Relaxed surfaces of Cu2InAlSe4 (I-4)

Miller indices refer to the conventional cell with roughly a = 5.7 Å, c = 11.4 Å. A slab's termination, or an adsorbate's site, needn't be the most stable one. Unless it was free, the lattice is the bulk crystal's, which may come from another functional.

A (101) slab (3 Al, 6 Cu, 3 In and 12 Se atoms), relaxed in r2SCAN with the first 10 atoms held:
24
Lattice="5.6972 0 0 -2.8486 6.3551 0 0 0 29.0139" pbc="T T F"
Cu 2.849 2.539 11.658
Se 4.366 0.734 12.263
In 0 5.078 12.931
Se 1.499 3.059 13.616
Al 0 1.262 14.205
Se -1.517 5.745 14.943
Cu 2.849 3.801 15.478
Se 4.198 1.865 15.997
Cu 0 6.34 16.751
Se 1.517 4.536 17.356
Se -1.251 3.268 7.171
In 3.265 1.459 8.433
Se 1.55 5.548 8.352
Al -0.008 3.88 9.065
Se 1.251 1.947 9.928
Cu 2.738 6.308 10.289
Se -1.499 4.442 10.904
In -0.011 2.545 18.032
Se 1.447 0.464 18.663
Al 2.761 5.054 19.386
Se 4.051 3.081 20.021
Cu 3.184 0.707 20.18
Cu 0.03 4.425 20.792
Se 1.763 5.723 21.421

A (110) slab (6 Al, 12 Cu, 6 In and 24 Se atoms), relaxed in r2SCAN:
48
Lattice="8.0571 0 0 0 11.3617 0 0 0 26.4257" pbc="T T F"
Se 0.192 1.166 6.848
Se 6.289 7.793 7.793
Cu 6.934 2.578 7.981
Al 1.841 2.051 8.244
In 3.804 0.143 8.86
Se 2.044 4.331 9.014
Cu 0.093 11.323 8.979
Se 1.897 9.669 9.134
Se 5.801 4.099 9.221
In 7.879 5.859 9.19
Cu 5.013 6.442 9.167
Se 6.165 9.862 9.164
Cu 2.018 2.783 10.912
Se 8 1.384 11.033
Al 5.972 2.739 11.221
Se 4.038 7.239 11.153
Al 2.01 8.568 11.197
Cu 6.08 8.677 11.235
Se 4.011 1.37 11.292
Se 0.007 7.221 11.399
Se 1.899 4.081 13.112
Se 6.174 4.197 13.126
Cu 0.064 5.64 13.198
In 3.991 5.616 13.187
In 0.038 11.297 13.238
Cu 3.965 11.32 13.228
Se 2.13 9.762 13.313
Se 5.912 9.878 13.299
Se 4.022 1.54 15.027
Se 0.017 7.051 15.133
Al 2.019 2.887 15.229
Cu 6.006 2.996 15.191
Al 6.114 8.42 15.204
Se 8.048 1.559 15.273
Se 4.086 7.065 15.392
Cu 2.01 8.464 15.514
In 4.207 0.178 17.235
Se 6.285 9.78 17.204
Cu 7.073 0.762 17.259
Se 2.131 3.988 17.292
Se 5.921 4.182 17.262
Cu 3.935 5.642 17.446
Se 1.985 10.012 17.411
In 0.225 5.824 17.566
Al 2.188 7.731 18.182
Cu 5.151 8.259 18.445
Se 5.797 2.112 18.633
Se 3.837 6.847 19.578

A (101) slab (3 Al, 6 Cu, 3 In and 12 Se atoms), relaxed in r2SCAN with the first 10 atoms held:
24
Lattice="5.6972 0 0 -2.8486 6.3551 0 0 0 29.0837" pbc="T T F"
Se -1.517 5.745 11.728
Cu 2.849 3.801 12.263
Se 4.198 1.865 12.782
Cu 0 6.34 13.536
Se 1.517 4.536 14.141
In 0 2.524 14.809
Se 1.499 0.505 15.494
Al 2.849 5.064 16.082
Se 4.18 3.192 16.821
Cu 2.849 1.248 17.356
Se -1.249 4.308 7.367
Cu 2.902 5.728 8.138
Cu 3.109 3.075 8.808
Se 4.258 0.801 9.082
In -0.156 5.061 9.582
Se 1.416 3.103 10.428
Al -0.018 1.229 10.991
Se 1.373 5.671 17.885
Cu -0.095 3.873 18.675
Se 1.402 1.985 19.15
In 2.865 6.225 19.981
Al 3.278 2.312 20.524
Se -1.259 4.329 20.739
Se 4.105 0.619 21.826

A (102) slab (6 Al, 12 Cu, 6 In and 24 Se atoms), relaxed in r2SCAN with the first 16 atoms held:
48
Lattice="5.6972 0 0 0 16.0911 0 0 0 24.6256" pbc="T T F"
Se 1.349 6.022 11.193
Se 1.517 2.096 11.316
Cu 0 4 11.313
Cu 0 8.022 11.313
Al 0 12.045 11.313
Se 1.499 13.936 11.324
In 0 16.068 11.313
Se 1.332 10.036 11.421
Se 4.198 12.05 13.204
Al 2.849 1.982 13.325
Se 4.348 3.873 13.335
In 2.849 6.005 13.325
Se 4.366 8.125 13.327
Cu 2.849 10.028 13.325
Cu 2.849 14.051 13.325
Se 4.18 16.064 13.433
Se 1.395 10.044 6.999
Se 1.524 13.986 7.017
Se 1.516 1.754 7.07
Se 1.606 6.086 7.28
Cu 0.457 8.084 7.844
Cu 0.455 12.029 7.832
Al 0.513 15.841 7.865
In 0.509 3.904 8.054
Cu 2.601 14.059 9.141
Cu 2.717 1.978 9.162
In 2.717 10.128 9.158
Se 4.224 16.06 9.166
Al 2.874 6.128 9.307
Se 4.315 8.001 9.346
Se 4.324 12.223 9.339
Se 4.08 3.984 9.474
Se 1.339 2.028 15.211
Se 1.523 9.826 15.316
In 0 11.873 15.337
Se 1.374 14.169 15.251
Cu 5.591 0.046 15.437
Se 1.315 5.948 15.429
Al 5.631 7.961 15.431
Cu 5.396 4.042 15.53
Al 3.245 14.097 16.642
In 3.382 2.151 16.8
Cu 3.312 6.062 16.767
Cu 3.364 9.996 16.771
Se 4.437 8.038 17.42
Se 4.181 12.119 17.46
Se 4.374 15.942 17.536
Se 4.427 4.21 17.692

A (121) slab (5 Al, 10 Cu, 5 In and 20 Se atoms), relaxed in r2SCAN with the first 15 atoms held:
40
Lattice="6.9643 0 0 0.0268 10.6498 0 0 0 26.5828" pbc="T T F"
Se 2.342 8.498 11.145
Al 3.482 2.286 11.521
Se 1.229 1.538 11.954
In 2.33 6.09 12.142
Se 6.839 5.286 12.484
Cu 1.179 9.894 12.764
Se 5.875 9.037 12.986
Cu 6.964 3.048 13.385
Se 4.646 2.414 13.631
Al 5.813 6.852 14.007
Se 3.56 6.104 14.441
In 4.634 0.006 14.628
Se 2.205 9.852 14.97
Cu 3.482 3.81 15.25
Se 1.215 2.953 15.472
Se 2.161 6.843 7.497
In 4.268 8.565 7.552
Se 1.024 10.43 7.902
Se 6.906 3.92 8.404
Cu 3.147 0.138 8.574
Cu 1.956 4.956 8.883
Al 1.087 8.278 9.044
In 0.18 1.673 9.54
Se 5.843 7.473 9.473
Se 4.691 0.734 10.142
Cu 5.981 5.151 10.191
Se 3.604 4.469 10.502
Cu 4.688 9.032 10.86
Se 0.107 6.976 16.053
Cu 2.521 7.644 16.056
Al 1.264 0.782 16.595
Se 5.883 0.072 16.928
Cu 5.509 8.369 17.129
In 0.069 4.584 17.174
Se 4.564 3.79 17.438
Cu 4.154 1.469 17.812
Se 3.541 7.815 18.203
Al 3.16 5.542 18.301
Se 2.23 0.687 18.691
Se 1.304 4.726 19.388
